Relaxed structures from a DFT study of interstitial F in amorphous In-Ga-Zn oxide (In:Ga:Zn = 2:3:1)

They can include metastable forms and reference structures, such as a clean host or a free molecule. Learned potentials proposed many of the starting structures, and made any amorphous part.

A periodic cell (Ga36In24O102Zn12), relaxed in r2SCAN:
174
Lattice="12.9499 0 0 0 12.9499 0 0 0 12.9499" pbc="T T T"
In 11.658 3.032 0.108
O 8.106 6.468 0.159
O 0.286 6.657 0.197
O 0.281 1.583 0.322
Zn 10.251 10.591 0.346
Ga 12.793 12.678 0.265
O 4.696 0.761 0.383
Zn 9.916 6.002 0.586
O 6.438 8.891 0.559
O 6.654 11.518 0.928
O 1.56 11.989 0.889
In 6.696 5.305 1.27
O 2.475 2.501 1.409
O 10.242 2.154 1.517
O 3.054 5.555 1.482
In 12.459 8.317 1.501
In 3.036 0.39 1.603
Ga 8.508 2.624 1.564
O 12.639 4.013 1.689
O 5.457 3.531 1.753
O 1.824 8.473 1.774
O 9.348 12.46 1.818
In 1.032 5.541 1.936
O 10.576 7.142 1.942
Ga 7.553 12.631 2.011
In 3.882 7.681 2.092
Ga 6.629 9.876 2.12
O 9.947 9.882 2.11
O 12.126 12.565 2.056
O 8.293 4.329 2.27
O 7.38 1.415 2.402
Ga 10.732 0.716 2.618
In 0.658 2.334 2.636
O 5.667 6.533 2.555
In 3.594 3.937 2.741
O 4.908 9.52 2.711
Ga 9.604 8.383 3.1
O 7.746 8.477 3.068
In 0.628 11.653 3.15
O 4.22 12.485 3.104
O 0.161 6.914 3.18
O 12.764 9.615 3.21
O 1.672 0.581 3.312
Zn 5.98 2.277 3.253
Ga 9.452 11.243 3.309
O 7.456 11.268 3.384
Zn 11.439 6.08 3.532
O 11.927 1.818 3.688
O 1.591 4.041 3.705
Ga 1.48 8.626 3.742
Ga 4.01 10.765 3.705
Ga 6.75 7.149 3.884
O 4.241 2.219 4.054
Ga 8.399 4.275 4.149
O 3.092 7.727 4.051
O 2.199 10.55 4.12
O 10.09 12.785 4.185
Zn 3.263 0.597 4.527
O 10.61 7.618 4.548
O 9.129 2.586 4.587
O 4.296 4.861 4.574
O 10.302 4.941 4.566
O 8.016 6.033 4.672
O 9.841 10.038 4.666
O 6.723 3.356 4.781
In 11.138 3.042 5.116
In 11.837 9.395 5.153
Zn 6.742 11.702 5.219
O 12.569 11.65 5.244
O 5.802 7.668 5.344
O 4.916 10.957 5.295
Ga 4.671 3.335 5.503
Ga 1.477 4.314 5.566
In 3.935 6.613 5.588
O 0.795 8.693 5.592
Ga 7.761 2.051 5.746
Ga 9.589 6.516 5.706
Ga 11.053 12.754 5.728
O 6.681 0.58 5.828
O 12.62 4.237 6.085
O 1.925 6.023 6.092
O 2.578 0.256 6.269
O 2.732 3.127 6.276
In 1.392 11.483 6.375
O 11.249 1.461 6.503
Ga 9.395 10.033 6.479
O 7.545 10.302 6.47
O 8.776 8.067 6.554
Ga 6.908 8.354 6.647
Ga 1.06 7.444 6.896
Ga 4.367 10.554 6.964
O 9.99 11.859 6.968
O 5.386 2.888 7.121
O 11.114 9.53 7.144
O 8.521 2.578 7.362
O 9.967 5.815 7.401
O 2.664 10.224 7.384
Zn 5.575 0.805 7.527
Ga 2.486 1.721 7.47
O 4.381 5.977 7.588
O 12.34 6.978 7.585
O 5.454 9.178 7.596
Ga 12.125 5.09 7.7
O 5.256 11.823 8.005
O 7.025 7.225 8.199
Zn 6.774 10.648 8.241
O 0.455 11.74 8.221
In 10.336 1.921 8.326
Ga 4.949 4.313 8.276
O 2.159 7.713 8.353
In 11.438 11.237 8.421
O 0.972 1.736 8.537
Ga 8.836 6.946 8.451
O 3.792 1.108 8.707
O 0.781 4.865 8.651
O 7.071 0.862 8.876
Ga 7.414 2.684 8.893
O 11.38 3.722 8.851
In 5.111 7.662 9.012
O 3.386 3.776 9.106
O 6.557 4.275 9.13
In 2.569 5.774 9.102
Ga 11.724 7.83 9.139
O 11.134 0.31 9.342
O 9.891 8.315 9.291
In 2.127 9.572 9.429
Zn 0.431 3.24 9.595
O 12.77 9.272 9.579
O 8.051 10.88 9.582
Zn 4.311 12.297 9.668
In 1.137 0.06 9.79
O 8.916 2.926 9.988
O 8.69 5.972 10.064
O 4.098 9.103 10.076
O 4.592 6.027 10.215
O 2.641 11.574 10.172
Ga 7.384 12.568 10.188
Ga 3.717 2.337 10.262
In 10.26 4.718 10.347
O 11.809 6.334 10.357
Ga 9.317 9.75 10.353
O 10.808 10.851 10.419
In 6.741 5.702 10.707
O 5.462 2.147 10.768
O 5.801 12.051 10.942
O 6.583 7.873 11.018
O 2.204 1.474 11.068
O 1.96 6.264 11.106
Ga 10.628 12.875 11.074
O 8.71 0.203 11.276
Ga 12.61 10.116 11.294
O 0.25 11.958 11.406
Ga 0.228 5.749 11.489
O 10.747 1.864 11.586
Ga 8.916 2.028 11.607
O 0.369 3.829 11.587
O 1.486 9.465 11.559
O 3.372 3.539 12.036
In 4.95 9.075 11.953
O 9.033 9.385 12.11
In 3.723 5.594 12.178
Zn 2.297 11.159 12.171
O 10.475 4.633 12.403
O 5.797 4.925 12.397
Ga 1.767 2.617 12.489
Ga 7.742 8.15 12.474
In 5.415 2.707 12.72
Zn 1.861 7.982 12.691
Ga 5.34 12.109 12.725
O 11.023 12.264 12.718
O 7.738 2.679 12.828
O 4.094 10.784 12.799
O 3.82 7.597 12.91
O 11.901 9.508 12.868

A periodic cell (FGa36In24O102Zn12, charge -1), relaxed in r2SCAN:
175
Lattice="12.9499 0 0 0 12.9499 0 0 0 12.9499" pbc="T T T"
In 11.661 3.041 0.119
O 8.128 6.463 0.15
O 0.26 6.641 0.174
O 0.28 1.592 0.323
Zn 10.233 10.593 0.329
Ga 12.78 12.69 0.268
O 4.706 0.751 0.367
O 6.438 8.885 0.544
Zn 9.947 6.034 0.571
O 6.659 11.519 0.92
O 1.561 12.007 0.887
In 6.72 5.293 1.253
O 2.487 2.507 1.411
O 3.056 5.53 1.409
O 10.253 2.175 1.542
In 12.479 8.336 1.472
In 3.049 0.399 1.602
Ga 8.511 2.615 1.588
O 12.662 4.02 1.687
O 1.777 8.498 1.676
O 5.458 3.539 1.752
O 9.327 12.508 1.841
In 1.05 5.566 1.925
O 10.58 7.178 1.928
In 3.901 7.689 2.014
Ga 7.526 12.641 2.021
Ga 6.644 9.869 2.108
O 9.906 9.918 2.09
O 12.136 12.568 2.064
O 8.299 4.323 2.28
O 7.355 1.426 2.413
O 5.692 6.533 2.522
Ga 10.746 0.724 2.624
In 0.679 2.349 2.646
In 3.607 3.982 2.746
O 4.929 9.498 2.714
O 7.765 8.48 3.041
O 0.147 6.926 3.147
Ga 9.623 8.416 3.096
In 0.649 11.644 3.149
O 4.237 12.495 3.105
O 12.75 9.626 3.197
O 1.684 0.58 3.305
Zn 5.974 2.311 3.28
Ga 9.44 11.268 3.308
O 7.443 11.274 3.386
Zn 11.436 6.093 3.506
O 11.946 1.826 3.697
O 1.6 4.068 3.705
Ga 1.498 8.615 3.696
Ga 4.03 10.76 3.691
O 2.985 7.503 3.842
Ga 6.776 7.146 3.856
O 2.226 10.484 3.998
O 4.227 2.248 4.062
Ga 8.407 4.277 4.158
O 10.114 12.791 4.189
Zn 3.276 0.603 4.526
O 10.32 4.945 4.549
O 10.623 7.629 4.541
O 9.136 2.592 4.616
O 4.311 4.894 4.576
O 9.861 10.041 4.641
O 8.048 6.043 4.658
O 6.734 3.382 4.788
In 11.15 3.054 5.119
In 11.862 9.41 5.154
Zn 6.695 11.695 5.227
O 5.865 7.662 5.323
O 4.876 10.96 5.306
O 12.601 11.681 5.262
Ga 4.615 3.367 5.522
In 3.929 6.694 5.546
Ga 1.47 4.372 5.564
O 0.803 8.701 5.553
Ga 9.613 6.524 5.693
Ga 11.067 12.774 5.734
O 6.664 0.589 5.806
Ga 7.738 2.065 5.757
O 12.617 4.261 6.086
O 1.932 6.052 6.123
O 2.523 0.383 6.253
O 2.725 3.199 6.299
F 3.481 8.617 6.254
O 7.564 10.303 6.421
O 11.25 1.48 6.516
Ga 9.404 10.05 6.454
In 1.354 11.637 6.496
O 8.808 8.065 6.575
Ga 6.938 8.329 6.651
Ga 1.108 7.508 6.894
Ga 4.294 10.316 6.91
O 9.97 11.882 6.941
O 5.355 2.873 7.116
O 11.118 9.573 7.138
O 8.472 2.584 7.382
O 10.008 5.811 7.387
Zn 5.54 0.749 7.501
Ga 2.498 1.802 7.511
O 4.353 5.967 7.589
O 12.356 7.023 7.564
O 2.645 10.554 7.634
Ga 12.105 5.137 7.689
O 5.585 9.194 7.678
O 5.213 11.774 7.919
O 7.036 7.133 8.169
Zn 6.79 10.723 8.183
In 10.287 1.948 8.317
Ga 4.931 4.314 8.267
O 0.345 11.883 8.276
Ga 8.854 6.94 8.439
O 2.063 7.732 8.45
In 11.367 11.277 8.445
O 0.987 1.76 8.582
O 3.78 1.087 8.722
O 0.754 4.88 8.654
O 11.362 3.731 8.845
O 7.047 0.828 8.86
Ga 7.356 2.653 8.925
In 5.107 7.635 8.972
O 3.374 3.75 9.108
O 6.542 4.27 9.114
In 2.556 5.774 9.075
Ga 11.742 7.854 9.124
O 10.98 0.321 9.348
O 9.895 8.319 9.283
In 2.113 9.584 9.484
Zn 0.395 3.26 9.593
O 12.741 9.326 9.576
O 8.063 10.898 9.553
Zn 4.283 12.172 9.571
In 1.177 0.081 9.843
O 8.872 2.934 10.002
O 8.702 5.972 10.058
O 4.099 9.087 10.055
O 4.594 6.019 10.205
Ga 7.361 12.557 10.193
Ga 3.747 2.311 10.269
O 11.809 6.345 10.339
Ga 9.296 9.747 10.341
O 2.64 11.583 10.283
In 10.26 4.715 10.35
O 10.772 10.866 10.445
In 6.743 5.699 10.674
O 5.51 2.165 10.761
O 5.775 12.008 10.92
O 6.601 7.867 10.997
O 2.246 1.458 11.111
O 1.962 6.247 11.101
Ga 10.581 12.886 11.1
O 8.654 0.211 11.317
Ga 12.582 10.149 11.292
O 0.194 11.992 11.411
Ga 0.223 5.743 11.47
O 10.718 1.879 11.607
Ga 8.886 2.037 11.616
O 0.373 3.821 11.583
O 1.453 9.475 11.574
In 4.972 9.076 11.915
O 3.399 3.522 12.029
O 9.015 9.387 12.098
In 3.733 5.579 12.155
Zn 2.308 11.13 12.232
O 10.5 4.653 12.401
O 5.817 4.924 12.381
Ga 1.78 2.622 12.496
Ga 7.743 8.136 12.466
Zn 1.854 7.953 12.647
In 5.426 2.706 12.724
Ga 5.337 12.092 12.707
O 10.99 12.287 12.745
O 4.113 10.748 12.833
O 7.735 2.697 12.856
O 3.831 7.596 12.86
O 11.87 9.516 12.851

A periodic cell (FGa36In24O102Zn12, charge -1), relaxed in HSE06:
175
Lattice="12.9499 0 0 0 12.9499 0 0 0 12.9499" pbc="T T T"
In 11.659 3.037 0.12
O 8.123 6.468 0.167
O 0.265 6.634 0.167
O 0.273 1.588 0.31
Zn 10.253 10.551 0.307
Ga 12.787 12.687 0.267
O 4.69 0.738 0.372
O 6.451 8.911 0.524
Zn 9.946 6.048 0.555
O 6.651 11.533 0.939
O 1.57 12.014 0.872
In 6.716 5.289 1.254
O 2.482 2.489 1.418
O 3.047 5.52 1.422
O 10.252 2.187 1.547
In 12.495 8.329 1.472
In 3.041 0.391 1.605
Ga 8.506 2.607 1.587
O 12.698 4.002 1.658
O 1.772 8.478 1.673
O 5.438 3.547 1.751
In 1.046 5.563 1.909
O 10.585 7.197 1.917
O 9.323 12.537 1.854
In 3.901 7.678 2.023
Ga 7.525 12.651 2.035
Ga 6.641 9.875 2.1
O 9.893 9.934 2.082
O 12.15 12.575 2.063
O 8.279 4.311 2.281
O 7.335 1.435 2.408
O 5.706 6.543 2.512
Ga 10.758 0.732 2.619
In 0.683 2.346 2.645
In 3.591 3.974 2.748
O 4.93 9.496 2.703
O 7.765 8.494 3.036
O 0.148 6.911 3.128
Ga 9.624 8.432 3.085
O 4.209 12.483 3.107
O 12.744 9.624 3.194
In 0.643 11.639 3.159
O 1.67 0.573 3.302
Zn 5.986 2.36 3.296
Ga 9.444 11.282 3.3
O 7.45 11.285 3.389
Zn 11.422 6.117 3.504
O 11.947 1.852 3.684
O 1.596 4.052 3.709
Ga 1.498 8.611 3.69
Ga 4.023 10.748 3.684
Ga 6.783 7.156 3.85
O 2.993 7.509 3.842
O 2.221 10.463 3.951
O 4.225 2.252 4.069
Ga 8.418 4.282 4.155
O 10.147 12.789 4.18
Zn 3.26 0.607 4.519
O 10.326 4.946 4.546
O 10.609 7.643 4.534
O 9.146 2.602 4.633
O 4.289 4.888 4.578
O 8.061 6.053 4.634
O 9.877 10.055 4.63
O 6.761 3.4 4.794
In 11.153 3.058 5.112
In 11.866 9.412 5.151
Zn 6.684 11.7 5.229
O 5.872 7.644 5.323
O 4.862 10.956 5.303
O 12.622 11.688 5.28
Ga 4.557 3.366 5.535
In 3.929 6.691 5.543
O 0.784 8.664 5.533
Ga 1.461 4.375 5.559
Ga 9.601 6.539 5.688
Ga 11.074 12.777 5.732
O 6.68 0.598 5.82
Ga 7.742 2.081 5.763
O 12.614 4.255 6.092
O 1.934 6.047 6.118
O 2.515 0.394 6.261
O 2.703 3.197 6.309
F 3.484 8.609 6.255
Ga 9.404 10.051 6.435
O 7.566 10.311 6.424
O 11.253 1.486 6.509
In 1.337 11.684 6.547
O 8.797 8.082 6.558
Ga 6.933 8.339 6.645
Ga 1.104 7.498 6.89
Ga 4.284 10.319 6.911
O 9.979 11.883 6.931
O 5.341 2.896 7.105
O 11.118 9.591 7.124
O 8.487 2.573 7.393
O 9.986 5.829 7.376
Zn 5.555 0.755 7.51
Ga 2.497 1.803 7.525
O 4.352 5.971 7.595
O 12.357 7.01 7.576
O 2.623 10.541 7.617
Ga 12.124 5.129 7.697
O 5.576 9.193 7.673
O 5.203 11.775 7.92
O 7.041 7.152 8.166
Zn 6.781 10.72 8.18
In 10.307 1.956 8.31
Ga 4.932 4.319 8.271
O 0.322 11.899 8.306
Ga 8.85 6.934 8.441
O 2.051 7.725 8.447
In 11.351 11.289 8.441
O 0.996 1.747 8.603
O 3.786 1.103 8.727
O 0.769 4.876 8.657
O 11.356 3.744 8.846
O 7.038 0.848 8.886
Ga 7.385 2.663 8.928
In 5.12 7.628 8.968
O 3.381 3.764 9.122
O 6.536 4.258 9.127
In 2.56 5.781 9.081
Ga 11.746 7.843 9.134
O 9.898 8.308 9.28
O 10.941 0.325 9.351
In 2.129 9.572 9.481
Zn 0.408 3.261 9.599
O 12.748 9.306 9.586
O 8.049 10.893 9.561
Zn 4.294 12.198 9.582
In 1.187 0.076 9.865
O 8.886 2.941 10.015
O 8.69 5.956 10.053
O 4.101 9.055 10.058
O 4.601 6.021 10.207
Ga 7.367 12.559 10.197
Ga 3.742 2.323 10.279
O 11.816 6.332 10.339
Ga 9.3 9.744 10.325
O 2.644 11.578 10.264
In 10.26 4.724 10.353
O 10.773 10.86 10.425
In 6.736 5.687 10.68
O 5.486 2.173 10.794
O 5.782 12.032 10.927
O 6.594 7.844 11.006
O 2.245 1.469 11.112
O 1.97 6.234 11.103
Ga 10.574 12.888 11.108
O 8.655 0.214 11.318
Ga 12.598 10.141 11.285
O 0.202 11.982 11.411
Ga 0.229 5.733 11.472
O 10.712 1.866 11.63
Ga 8.886 2.036 11.619
O 0.375 3.818 11.583
O 1.47 9.467 11.562
In 4.968 9.048 11.917
O 3.387 3.529 12.05
O 9.026 9.358 12.074
In 3.74 5.572 12.153
Zn 2.318 11.121 12.226
O 10.521 4.659 12.394
O 5.819 4.924 12.387
Ga 1.773 2.62 12.504
Ga 7.741 8.13 12.461
Zn 1.859 7.944 12.643
In 5.408 2.698 12.743
Ga 5.339 12.088 12.711
O 11.004 12.256 12.735
O 11.894 9.489 12.84
O 4.129 10.734 12.801
O 7.735 2.686 12.858
O 3.839 7.577 12.875

A periodic cell (Ga36In24O102Zn12), relaxed in HSE06:
174
Lattice="12.9499 0 0 0 12.9499 0 0 0 12.9499" pbc="T T T"
In 11.657 3.028 0.109
O 8.103 6.472 0.181
O 0.297 6.649 0.193
O 0.277 1.579 0.306
Zn 10.275 10.542 0.32
Ga 12.801 12.675 0.262
O 4.68 0.747 0.38
O 6.452 8.918 0.54
Zn 9.921 6.022 0.567
O 6.646 11.532 0.945
O 1.57 11.997 0.873
In 6.691 5.3 1.272
O 2.472 2.481 1.414
O 10.243 2.172 1.526
O 3.047 5.545 1.498
In 12.48 8.307 1.505
In 3.03 0.382 1.604
Ga 8.504 2.618 1.565
O 5.437 3.537 1.748
O 12.681 3.993 1.658
O 1.825 8.456 1.778
O 9.344 12.495 1.83
In 1.032 5.537 1.929
O 10.581 7.166 1.93
Ga 7.552 12.641 2.02
In 3.879 7.667 2.102
Ga 6.628 9.882 2.114
O 9.925 9.901 2.097
O 12.143 12.575 2.054
O 8.266 4.313 2.278
O 7.361 1.423 2.393
O 5.679 6.542 2.544
Ga 10.745 0.726 2.611
In 0.663 2.329 2.634
In 3.58 3.925 2.741
O 4.91 9.515 2.703
Ga 9.606 8.403 3.09
O 7.746 8.49 3.063
O 4.194 12.475 3.102
O 0.155 6.899 3.16
O 12.76 9.614 3.21
In 0.62 11.652 3.165
O 1.659 0.574 3.307
Zn 5.991 2.321 3.265
Ga 9.456 11.261 3.297
O 7.461 11.28 3.386
Zn 11.42 6.102 3.528
O 11.928 1.845 3.677
O 1.589 4.024 3.706
Ga 1.492 8.638 3.741
Ga 4.004 10.755 3.695
Ga 6.757 7.16 3.876
O 4.24 2.22 4.058
O 3.096 7.72 4.052
O 2.195 10.527 4.075
Ga 8.404 4.279 4.152
O 10.124 12.785 4.175
Zn 3.248 0.599 4.519
O 10.596 7.631 4.541
O 9.132 2.599 4.614
O 4.281 4.851 4.572
O 10.305 4.942 4.565
O 9.86 10.052 4.648
O 8.022 6.041 4.652
O 6.735 3.37 4.793
In 11.139 3.047 5.111
In 11.842 9.394 5.152
Zn 6.727 11.712 5.219
O 5.807 7.652 5.342
O 4.897 10.957 5.293
O 12.589 11.659 5.259
Ga 4.634 3.33 5.511
Ga 1.476 4.311 5.56
In 3.94 6.6 5.579
O 0.779 8.659 5.576
Ga 9.572 6.534 5.7
Ga 11.056 12.759 5.727
O 6.691 0.592 5.841
Ga 7.757 2.069 5.762
O 12.626 4.224 6.09
O 1.932 6.014 6.092
O 2.564 0.272 6.274
O 2.722 3.125 6.285
In 1.368 11.536 6.435
O 11.245 1.469 6.498
O 8.761 8.094 6.523
Ga 9.393 10.032 6.452
O 7.542 10.313 6.468
Ga 6.901 8.369 6.637
Ga 1.057 7.43 6.891
Ga 4.353 10.556 6.962
O 9.989 11.859 6.95
O 5.376 2.903 7.115
O 11.113 9.551 7.129
O 8.523 2.569 7.382
O 9.927 5.838 7.389
O 2.643 10.251 7.39
Zn 5.59 0.81 7.539
Ga 2.488 1.726 7.484
O 4.387 5.982 7.585
O 12.345 6.954 7.597
O 5.439 9.179 7.588
Ga 12.163 5.072 7.71
O 5.247 11.822 8
O 7.033 7.263 8.2
Zn 6.77 10.652 8.233
O 0.411 11.774 8.247
In 10.343 1.935 8.318
Ga 4.953 4.319 8.275
O 2.152 7.706 8.348
In 11.406 11.256 8.417
Ga 8.829 6.941 8.458
O 0.985 1.721 8.561
O 3.797 1.119 8.713
O 0.806 4.851 8.658
O 11.372 3.735 8.849
O 7.065 0.877 8.904
Ga 7.429 2.692 8.911
In 5.122 7.656 9.004
O 3.398 3.788 9.117
O 6.556 4.274 9.134
In 2.577 5.779 9.108
Ga 11.732 7.817 9.147
O 11.061 0.312 9.343
O 9.897 8.302 9.285
In 2.142 9.55 9.437
Zn 0.447 3.234 9.61
O 12.785 9.248 9.588
O 8.039 10.875 9.59
Zn 4.316 12.302 9.669
In 1.159 0.051 9.81
O 8.924 2.937 10.005
O 8.679 5.96 10.067
O 4.104 9.072 10.079
O 4.596 6.031 10.211
O 2.646 11.56 10.157
Ga 7.388 12.566 10.196
Ga 3.72 2.347 10.269
In 10.26 4.727 10.348
Ga 9.32 9.743 10.337
O 11.82 6.32 10.356
O 10.81 10.838 10.402
In 6.733 5.691 10.711
O 5.453 2.17 10.792
O 5.803 12.074 10.947
O 6.576 7.848 11.03
O 2.213 1.482 11.069
O 1.968 6.247 11.107
Ga 10.613 12.877 11.087
O 8.702 0.205 11.288
Ga 12.625 10.109 11.286
O 0.256 11.95 11.401
Ga 0.235 5.737 11.492
O 10.737 1.85 11.613
Ga 8.912 2.027 11.613
O 0.376 3.822 11.588
O 1.501 9.454 11.553
In 4.948 9.045 11.956
O 3.366 3.545 12.057
O 9.044 9.352 12.085
In 3.73 5.587 12.173
Zn 2.307 11.145 12.171
O 10.508 4.647 12.394
O 5.8 4.927 12.402
Ga 1.764 2.613 12.495
Ga 7.74 8.141 12.472
In 5.401 2.699 12.736
Zn 1.867 7.969 12.69
Ga 5.341 12.102 12.727
O 11.039 12.229 12.708
O 7.739 2.675 12.833
O 4.112 10.765 12.771
O 3.827 7.577 12.923
O 11.929 9.476 12.858
